Relaxed structures: I41/amd MoB(001) on P42/mnm GeO2(100)

4 cells of MoB(001) on 3 of GeO2(100), with [1-10] along [010]; the film is strained by −0.1% and −2.1% in the plane and +1.1% along its normal. The learned potential PET-MAD placed the film on the substrate, for up to three pairs of terminations. DFT then relaxed up to 6 Å on each side of the interface, with the rest of the substrate held and the rest of the film rigid, and the same atoms of each slab alone.

The interface (24 B, 24 Ge, 24 Mo and 48 O atoms), relaxed in r2SCAN+rVV10:
120
Lattice="0 4.3996 0 -8.6258 0 0 0 0 44.8" pbc="T T F"
O -5.751 1.603 7.191
O -2.876 1.603 7.191
O -0.001 1.603 7.191
Ge -7.189 2.125 8.164
Ge -4.314 2.125 8.164
Ge -1.438 2.125 8.164
O -5.75 3.203 8.934
O -2.875 3.203 8.934
O 0 3.203 8.934
O -7.188 0.923 9.548
O -4.313 0.923 9.548
O -1.438 0.923 9.548
Ge -5.75 0.002 10.362
Ge -2.875 0.002 10.362
Ge 0 0.002 10.362
O -7.188 3.545 11.207
O -4.312 3.545 11.207
O -1.437 3.545 11.207
O -5.751 1.345 11.714
O -2.875 1.345 11.714
O 0 1.345 11.714
Ge -7.188 2.2 12.565
Ge -4.313 2.2 12.565
Ge -1.438 2.2 12.565
O -5.751 3.055 13.421
O -2.875 3.055 13.421
O 0 3.055 13.421
O -7.188 0.856 13.909
O -4.313 0.856 13.909
O -1.438 0.856 13.909
Ge -5.751 0 14.765
Ge -2.875 0 14.765
Ge 0 0 14.765
O -7.188 3.544 15.621
O -4.313 3.544 15.621
O -1.438 3.544 15.621
O -5.751 1.344 16.109
O -2.875 1.344 16.109
O 0 1.344 16.109
Ge -7.188 2.2 16.965
Ge -4.313 2.2 16.965
Ge -1.438 2.2 16.965
O -5.751 3.055 17.82
O -2.875 3.055 17.82
O 0 3.055 17.82
O -7.188 0.856 18.309
O -4.313 0.856 18.309
O -1.438 0.856 18.309
Ge -5.751 0 19.165
Ge -2.875 0 19.165
Ge 0 0 19.165
O -7.188 3.529 19.992
O -4.324 3.525 19.996
O -1.427 3.525 19.995
O -2.874 1.297 20.517
O -5.735 1.312 20.57
O -0.014 1.312 20.569
Ge -7.188 2.193 21.31
Ge -4.247 2.236 21.399
Ge -1.501 2.236 21.399
O -8.595 3.112 22.158
O -5.78 3.111 22.158
O -2.874 3.1 22.208
O -7.186 0.992 22.842
O -4.337 1.046 22.87
O -1.414 1.043 22.869
Ge -5.695 4.37 23.421
Ge -0.051 4.372 23.42
Ge -2.877 0.613 24.249
O -7.184 3.741 24.516
O -4.524 3.756 24.591
O -1.218 3.76 24.593
B -7.185 3.682 25.955
B -5.047 1.481 26.437
B -0.698 1.483 26.44
B -2.873 3.653 26.566
Mo -4.997 3.68 26.735
Mo -0.749 3.68 26.736
Mo -7.186 1.489 26.831
Mo -2.873 1.451 26.8
Mo -7.186 3.678 28.593
Mo -5.027 1.48 28.684
Mo -0.719 1.474 28.688
Mo -2.873 3.681 28.735
B -7.186 1.479 29.339
B -2.874 1.48 29.389
B -5.035 3.683 29.361
B -0.711 3.671 29.363
B -8.259 0.373 30.382
B -3.958 0.383 30.427
B -6.114 2.583 30.383
B -1.789 2.575 30.429
Mo -6.121 0.376 31.114
Mo -1.786 0.377 31.143
Mo -8.252 2.582 31.115
Mo -3.961 2.581 31.142
Mo -8.265 0.379 32.924
Mo -3.952 0.379 32.924
Mo -6.108 2.578 32.924
Mo -1.795 2.578 32.924
B -6.109 0.378 33.636
B -1.796 0.378 33.636
B -8.266 2.578 33.636
B -3.953 2.578 33.636
B -7.188 1.478 34.703
B -2.875 1.478 34.703
B -5.032 3.678 34.703
B -0.719 3.678 34.703
Mo -5.031 1.478 35.352
Mo -0.718 1.478 35.352
Mo -7.187 3.678 35.352
Mo -2.874 3.678 35.352
Mo -7.188 1.484 37.266
Mo -2.875 1.484 37.266
Mo -5.031 3.684 37.266
Mo -0.719 3.684 37.266
B -5.031 1.484 37.601
B -0.718 1.484 37.601
B -7.188 3.684 37.601
B -2.875 3.684 37.601

The strained slab of I41/amd MoB(001) alone (24 B and 24 Mo atoms), relaxed in r2SCAN+rVV10:
48
Lattice="0 4.3996 0 -8.6258 0 0 0 0 25.6" pbc="T T F"
B -5.029 1.486 7.164
B -0.716 1.486 7.164
B -7.185 3.686 7.164
B -2.873 3.686 7.164
Mo -7.186 1.486 7.598
Mo -2.873 1.486 7.598
Mo -5.029 3.686 7.598
Mo -0.716 3.686 7.598
Mo -5.029 1.486 9.45
Mo -0.716 1.486 9.45
Mo -7.186 3.686 9.45
Mo -2.873 3.686 9.45
B -7.185 1.486 10.151
B -2.873 1.486 10.151
B -5.029 3.686 10.151
B -0.716 3.686 10.151
B -8.264 0.386 11.181
B -3.951 0.386 11.181
B -6.107 2.586 11.181
B -1.794 2.586 11.181
Mo -6.107 0.386 11.904
Mo -1.794 0.386 11.904
Mo -8.264 2.586 11.904
Mo -3.951 2.586 11.904
Mo -8.264 0.386 13.698
Mo -3.951 0.386 13.698
Mo -6.107 2.586 13.698
Mo -1.794 2.586 13.698
B -6.108 0.385 14.41
B -1.795 0.385 14.41
B -8.265 2.585 14.41
B -3.952 2.585 14.41
B -7.187 1.486 15.476
B -2.874 1.486 15.476
B -5.031 3.686 15.476
B -0.718 3.686 15.476
Mo -5.03 1.486 16.126
Mo -0.717 1.486 16.126
Mo -7.186 3.686 16.126
Mo -2.873 3.686 16.126
Mo -7.187 1.491 18.04
Mo -2.874 1.491 18.04
Mo -5.03 3.691 18.04
Mo -0.718 3.691 18.04
B -5.03 1.492 18.375
B -0.717 1.492 18.375
B -7.187 3.692 18.375
B -2.874 3.692 18.375
